Relaxed structures from a DFT study of a Si dangling bond (backed by three Si, a centre of the Pb family) near the interface of SiO2 on Si(001)

They can include metastable forms and reference structures, such as a clean host or a free molecule. Learned potentials proposed many of the starting structures, and made any amorphous part.

A periodic cell (H11O172Si332, charge -1), relaxed in HSE06:
515
Lattice="12.1738 12.1738 0 -12.1738 12.1738 0 -0.3008 0.1299 29.8115" pbc="T T T"
O 0.97 8.332 0.035
O 0.97 20.505 0.034
O 5.983 6.083 0.134
Si -2.802 11.264 0.134
Si 9.372 11.265 0.133
O 5.983 18.257 0.132
O -8.349 13.552 0.252
O 3.826 13.553 0.25
Si 2.465 8.956 0.421
Si 2.465 21.13 0.419
O -1.738 10.118 0.516
O -1.737 22.293 0.516
Si -9.902 13.099 0.569
Si 2.274 13.1 0.569
Si 4.492 17.735 0.648
Si 4.492 5.561 0.65
Si -4.705 6.627 0.697
Si -0.446 7.688 0.657
Si -5.042 10.573 0.658
Si 7.132 10.573 0.657
Si -6.871 14.092 0.722
Si 5.305 14.092 0.72
Si -4.705 18.8 0.699
Si -0.445 19.861 0.658
Si -0.261 3.915 0.769
Si -0.261 16.088 0.77
Si -2.607 3.299 0.929
Si -2.607 15.472 0.931
O -2.305 12.507 1.021
O 9.868 12.508 1.019
Si -9.843 10.983 1.705
Si 2.331 10.984 1.706
Si 3.524 7.346 1.838
Si 3.524 19.519 1.837
Si -1.257 21.615 1.949
Si 1.124 2.437 1.974
Si -0.068 5.88 2.009
Si -4.961 8.596 1.957
Si 7.212 8.596 1.958
Si -1.257 9.441 1.95
Si -6.051 12.254 1.952
Si 6.124 12.254 1.951
Si 1.124 14.61 1.975
Si -0.068 18.053 2.009
Si -3.754 4.979 2.064
Si -7.346 15.915 2.08
Si 4.829 15.916 2.078
Si -3.754 17.153 2.065
Si -2.509 13.577 2.243
Si 9.664 13.578 2.241
Si 0.526 10.418 3.189
Si -7.993 11.562 3.166
Si 4.182 11.562 3.166
Si 0.526 22.592 3.188
Si 2.928 3.146 3.332
Si 1.773 6.647 3.277
Si -6.844 8.014 3.256
Si 5.33 8.014 3.257
Si 2.929 15.32 3.33
Si 1.773 18.821 3.276
Si -1.919 5.563 3.41
Si -3.127 9.098 3.353
Si 9.048 9.097 3.353
Si -5.528 16.463 3.428
Si 6.646 16.463 3.426
Si -1.919 17.736 3.411
Si -0.585 1.783 3.465
Si -4.363 12.865 3.459
Si 7.811 12.865 3.457
Si -0.585 13.956 3.467
Si 1.133 8.551 4.562
Si -7.418 9.806 4.645
Si 4.757 9.806 4.646
Si -8.622 13.399 4.575
Si 3.552 13.399 4.574
Si 1.133 20.725 4.561
Si -1.292 3.682 4.705
Si 2.37 4.922 4.737
Si -6.178 6.183 4.654
Si 5.996 6.183 4.656
Si -3.727 10.964 4.69
Si 8.447 10.964 4.689
Si -0.044 12.111 4.741
Si -1.292 15.854 4.707
Si 2.371 17.095 4.735
Si -0.044 24.286 4.74
Si -2.516 7.349 4.781
Si -4.966 14.661 4.804
Si 7.208 14.661 4.803
Si -2.516 19.523 4.781
Si -0.645 7.976 6.035
Si 2.936 9.159 5.989
Si -5.578 10.372 6.026
Si 6.598 10.37 6.026
Si -10.389 12.788 6.029
Si 1.786 12.787 6.029
Si -6.839 14.013 6.033
Si 5.335 14.011 6.032
Si -0.644 20.15 6.035
Si 2.935 21.334 5.989
Si -3.105 3.078 6.088
Si 0.525 4.31 6.057
Si 4.206 5.533 6.052
Si -4.372 6.74 6.071
Si -1.909 11.559 6.063
Si 10.265 11.56 6.061
Si -3.105 15.251 6.09
Si 0.526 16.483 6.056
Si 4.206 17.707 6.051
Si -4.371 18.913 6.072
Si 1.146 2.46 7.376
Si -3.743 4.907 7.42
Si -0.07 6.138 7.4
Si 3.57 7.356 7.39
Si -4.969 8.563 7.418
Si 7.205 8.561 7.42
Si -1.292 9.759 7.431
Si -9.813 10.971 7.39
Si 2.36 10.969 7.39
Si -6.187 12.2 7.388
Si 5.987 12.198 7.387
Si -2.504 13.407 7.407
Si 9.671 13.408 7.405
Si 1.145 14.632 7.375
Si -7.395 15.854 7.391
Si 4.778 15.853 7.389
Si -3.743 17.08 7.422
Si -0.07 18.311 7.399
Si 3.57 19.53 7.389
Si -1.291 21.934 7.429
Si -0.678 1.863 8.746
Si 2.958 3.083 8.747
Si -4.352 12.817 8.741
Si 7.824 12.815 8.736
Si -0.679 14.035 8.748
Si 2.958 15.253 8.744
Si -1.903 5.525 8.753
Si 1.755 6.727 8.756
Si -6.785 7.941 8.776
Si 5.39 7.938 8.777
Si -3.132 9.147 8.777
Si 0.534 10.397 8.766
Si -8.001 11.58 8.756
Si 4.174 11.574 8.754
Si -5.572 16.449 8.765
Si 6.602 16.448 8.761
Si -1.901 17.698 8.754
Si 1.754 18.902 8.753
Si -3.129 21.321 8.777
Si 0.533 22.575 8.765
Si -1.276 3.696 10.108
Si 2.374 4.902 10.118
Si -2.538 7.308 10.135
Si 1.125 8.55 10.097
Si -7.389 9.771 10.119
Si 4.782 9.766 10.121
Si -3.739 11.001 10.102
Si 8.434 11 10.1
Si -12.246 12.236 10.119
Si -0.076 12.231 10.119
Si -8.61 13.426 10.098
Si 3.561 13.42 10.094
Si -4.942 14.636 10.119
Si 7.232 14.634 10.114
Si -1.279 15.868 10.109
Si 2.371 17.073 10.112
Si -6.19 18.266 10.139
Si 5.986 18.267 10.134
Si -2.539 19.48 10.136
Si 1.123 20.726 10.093
Si 2.95 9.128 11.448
Si 10.258 11.631 11.449
Si 5.391 14.018 11.444
Si 2.947 21.317 11.44
Si -3.113 3.104 11.462
Si 0.565 4.279 11.472
Si 4.168 5.497 11.529
Si -4.359 6.677 11.506
Si -0.698 7.926 11.454
Si -5.565 10.404 11.462
Si 6.611 10.393 11.459
Si -1.917 11.63 11.456
Si -10.429 12.848 11.485
Si 1.745 12.833 11.481
Si -6.784 14.033 11.454
Si -3.115 15.283 11.47
Si 0.566 16.449 11.471
Si 4.168 17.667 11.518
Si -4.358 18.852 11.507
Si -0.696 20.103 11.453
Si -0.028 6.108 12.804
Si 7.175 8.543 12.782
Si -4.987 8.551 12.777
Si -1.341 9.769 12.759
Si -9.841 10.969 12.761
Si 2.329 10.956 12.761
Si -6.176 12.233 12.826
Si 5.994 12.22 12.821
Si -2.498 13.474 12.82
Si 9.678 13.472 12.816
Si 4.802 15.808 12.846
Si -0.039 18.275 12.801
Si 3.53 19.522 12.844
Si -1.343 21.945 12.757
Si 1.194 2.497 12.898
Si -3.729 4.863 12.914
Si 3.53 7.344 12.868
Si 1.184 14.655 12.888
Si -7.371 15.818 12.865
Si -3.744 17.038 12.92
Si -3.186 9.204 14.106
Si 8.985 9.2 14.095
Si 0.502 10.312 14.084
Si 4.141 11.541 14.118
Si -8.036 11.567 14.122
Si 0.5 22.499 14.076
Si -0.679 1.906 14.199
Si -1.815 5.508 14.17
Si 5.386 7.942 14.177
Si -6.803 7.983 14.151
Si -4.35 12.941 14.165
Si 7.825 12.919 14.152
Si -0.678 14.071 14.207
Si -1.826 17.685 14.172
Si 1.734 18.868 14.235
Si 1.74 6.661 14.26
Si -9.135 15.226 14.309
Si 3.048 15.178 14.284
Si -5.613 16.438 14.3
Si 6.575 16.394 14.271
Si -2.452 7.404 15.411
Si -3.808 11.073 15.422
Si 8.365 11.06 15.423
Si -0.095 12.143 15.409
Si -2.481 19.574 15.408
Si -0.1 24.328 15.403
Si -6.199 6.166 15.472
Si 1.06 8.526 15.541
Si -7.401 9.792 15.527
Si 4.77 9.765 15.521
Si 1.047 20.716 15.541
Si -1.229 3.718 15.625
Si 5.883 6.14 15.574
Si -8.585 13.292 15.613
Si 3.589 13.257 15.616
Si -1.26 15.884 15.622
Si 2.496 17.064 15.589
Si 2.603 4.934 15.668
Si -5.049 14.59 15.745
Si 7.148 14.562 15.739
Si -4.229 6.595 16.626
Si -4.269 18.767 16.624
Si -1.892 11.427 16.705
Si 10.282 11.426 16.7
Si 2.847 9.31 16.809
Si -9.343 9.355 16.796
Si -5.74 10.94 16.758
Si 6.428 10.91 16.753
Si 1.785 12.238 16.8
Si -10.393 12.279 16.786
Si -3.276 3.559 16.861
Si 0.729 4.328 16.903
Si -0.915 8.452 16.864
Si -3.297 15.74 16.877
Si 0.676 16.479 16.912
Si -0.938 20.62 16.852
Si -6.647 13.235 16.989
Si 5.535 13.205 16.984
Si 4.303 17.749 16.995
O -3.881 5.067 17.092
O -3.844 17.261 17.107
Si 4.423 5.277 17.18
O -1.437 9.946 17.229
O -1.435 22.119 17.224
O -9.851 10.821 17.296
O 2.333 10.785 17.303
O 0.377 5.765 17.587
O 0.407 17.921 17.615
H 4.791 16.525 17.698
O -4.331 7.626 17.886
H -2.133 12.307 17.879
H 10.04 12.304 17.875
O -4.295 19.82 17.877
O 3.097 8.373 18.13
O 6.859 10.146 18.15
O -5.296 10.156 18.146
O 1.044 15.477 18.147
O 3.082 20.597 18.135
O 1.044 3.343 18.173
O -10.907 12.937 18.182
O 1.282 12.898 18.201
O -2.962 3.109 18.406
O -0.842 7.83 18.372
O -2.955 15.29 18.416
O -0.829 20.001 18.359
Si 4.169 7.203 18.573
Si 4.151 19.475 18.634
Si -0.483 6.332 18.82
Si -5.144 8.68 18.789
Si 7.016 8.658 18.783
Si -0.465 18.514 18.833
O 5.55 8.02 18.921
O -6.63 8.069 18.948
Si 1.582 2.091 19.029
O -1.827 5.465 18.976
Si 1.586 14.24 19.026
O -1.798 17.64 19.006
Si -7.571 13.522 19.199
Si 4.602 13.499 19.195
O 3.195 14.35 19.227
O -8.988 14.345 19.256
Si -2.519 4.144 19.578
Si -2.511 16.321 19.591
O -7.844 12.023 19.811
O 4.311 12.013 19.815
O 3.727 6.723 20.112
O 3.725 18.893 20.115
O 0.376 6.306 20.166
O -4.34 8.829 20.179
O 7.817 8.827 20.18
O -6.544 14.288 20.193
O 5.623 14.282 20.182
O 0.414 18.526 20.168
O 0.767 1.97 20.427
O -3.781 4.63 20.435
O 0.779 14.141 20.427
O -1.435 3.4 20.477
O -1.424 15.566 20.479
O -3.765 16.81 20.454
H -10.031 11.003 20.604
H 2.124 10.997 20.616
O -6.086 17.915 20.808
O 6.077 17.909 20.8
H 2.426 7.886 21.002
O -3.463 11.145 21.133
O 8.71 11.14 21.137
Si -8.701 11.399 21.059
Si 3.455 11.388 21.068
O -1.585 13.034 21.146
O 10.579 13.039 21.137
O -4.173 13.639 21.103
O 7.992 13.632 21.097
H 2.406 20.139 21.07
Si -0.649 2.19 21.164
Si -0.64 14.359 21.169
Si 4.703 6.364 21.362
Si 4.703 18.534 21.376
Si -4.91 4.917 21.524
Si -4.051 9.691 21.515
Si 8.111 9.686 21.512
Si -5.627 14.2 21.514
Si 6.54 14.193 21.508
Si -4.906 17.098 21.532
Si 0.546 6.952 21.628
O 1.734 8.037 21.657
O -7.95 10.114 21.695
O 4.213 10.118 21.715
Si -3.063 12.608 21.661
Si 9.106 12.605 21.659
Si 0.543 19.131 21.652
O 1.724 20.224 21.741
O -0.823 7.68 22.055
O -5.456 15.69 22.112
O 6.708 15.686 22.102
O -0.84 19.838 22.062
O -7.134 7.699 22.201
O 5.041 7.697 22.205
O -8.822 12.528 22.217
O 3.337 12.534 22.212
O 4.014 5.237 22.297
O -5.442 9.79 22.316
O 6.723 9.799 22.317
O 4.004 17.409 22.298
O -2.969 9.021 22.487
O -2.984 21.186 22.488
O 0.798 5.704 22.625
Si 5.234 9.249 22.595
Si -6.935 9.253 22.591
O 5.849 13.254 22.641
O 0.792 17.866 22.627
O -0.405 2.648 22.696
O -6.315 13.258 22.65
O -0.395 14.822 22.7
O -4.403 5.811 22.776
O -4.398 17.987 22.787
O -2.204 4.567 23.201
Si -1.777 8.238 23.209
Si -7.839 13.318 23.217
Si 4.325 13.314 23.213
O -8.28 14.864 23.18
O 3.892 14.863 23.179
O -2.194 16.745 23.207
Si -1.792 20.41 23.215
O -3.133 12.691 23.279
O 9.04 12.7 23.276
Si 3.884 4.244 23.561
Si 3.88 16.414 23.565
Si -1.164 3.509 23.834
Si -1.161 15.68 23.837
Si -3.215 5.643 23.859
Si -3.212 17.814 23.868
O -2.435 7.034 24.077
O -2.437 19.208 24.094
Si 1.087 5.319 24.154
O -0.91 9.154 24.231
O -7.176 9.419 24.193
O 4.998 9.417 24.199
Si 1.083 17.488 24.159
O -0.917 21.33 24.227
O 2.469 4.524 24.273
O 2.467 16.696 24.276
O -0.869 12.413 24.485
O 11.305 12.416 24.482
Si -2.319 13.107 24.599
Si 9.856 13.111 24.597
O -2.061 2.523 24.744
O -0.075 4.325 24.702
O -7.934 12.638 24.693
O 4.235 12.636 24.689
O -2.062 14.693 24.74
O -0.072 16.491 24.712
O -7.126 16.7 24.658
O 5.048 16.703 24.655
O 1.146 6.669 25.023
O -10.477 11.999 24.979
O 1.695 11.995 24.982
O 1.142 18.841 25.021
O 4.801 7.055 25.168
O 4.803 19.231 25.16
O -3.761 5.119 25.279
O -3.754 17.281 25.286
Si -6.74 8.511 25.464
Si 5.434 8.509 25.468
O -5.117 8.505 25.633
O 7.057 8.502 25.638
Si -11.951 12.154 25.626
Si 0.223 12.151 25.629
Si -0.997 9.369 25.84
Si -9.088 12.282 25.77
Si 3.086 12.28 25.771
Si -0.999 21.545 25.837
Si 4.951 5.607 25.856
O -3.101 12.631 25.908
O 9.073 12.63 25.905
Si 4.95 17.786 25.853
O -2.584 9.411 26.123
O -2.585 21.588 26.125
O -0.246 10.74 26.307
O -0.246 22.915 26.302
Si 1.128 7.371 26.472
O 2.262 8.523 26.512
Si 1.126 19.545 26.469
O 2.262 20.695 26.508
O 0.321 1.302 26.598
O -0.301 8.127 26.63
Si -4.1 9.27 26.642
Si 8.073 9.27 26.645
O 0.321 13.475 26.599
O -0.301 20.303 26.626
Si -4.413 5.077 26.748
O -8.871 11.008 26.735
O 3.305 11.009 26.738
O -9.262 13.566 26.749
O 2.913 13.567 26.747
O -5.884 17.899 26.737
O 6.287 17.903 26.737
O 3.694 5.211 26.771
O -4.701 10.762 26.831
O 7.472 10.763 26.833
Si -4.411 17.247 26.753
O 3.691 17.391 26.765
O -7.364 8.989 26.884
O 4.812 8.988 26.889
Si -3.878 12.104 27.199
Si 8.296 12.105 27.197
O -4.698 15.731 27.212
O 7.474 15.734 27.206
Si -8.859 9.485 27.262
Si 3.317 9.485 27.265
Si -10.61 14.096 27.48
Si 1.565 14.097 27.479
O 1.755 3.543 27.639
O 1.405 6.199 27.575
O 1.757 15.718 27.635
O 1.402 18.373 27.573
Si 2.492 4.998 27.814
O -3.449 5.89 27.77
O -4.879 13.219 27.778
O 7.297 13.222 27.774
Si 2.491 17.174 27.811
O -3.449 18.063 27.774
O -4.01 8.479 28.046
O -4.007 20.654 28.049
O -2.841 11.731 28.38
O 9.333 11.732 28.378
Si -4.876 14.696 28.429
Si 7.299 14.699 28.425
Si -3.437 7.159 28.808
O -9.168 9.389 28.85
Si -3.437 19.333 28.81
O 3.007 9.392 28.854
O -10.887 13.387 28.91
O 1.288 13.39 28.91
H -0.167 4.279 29.17
H -6.131 10.488 29.228
H 6.042 10.487 29.228
H -0.166 16.45 29.171
O 3.173 5.172 29.276
O -1.912 7.431 29.349
O -6.27 14.77 29.265
O 5.905 14.772 29.261
O 3.174 17.348 29.272
O -3.612 14.994 29.382
O 8.562 14.999 29.377
O -1.911 19.604 29.35
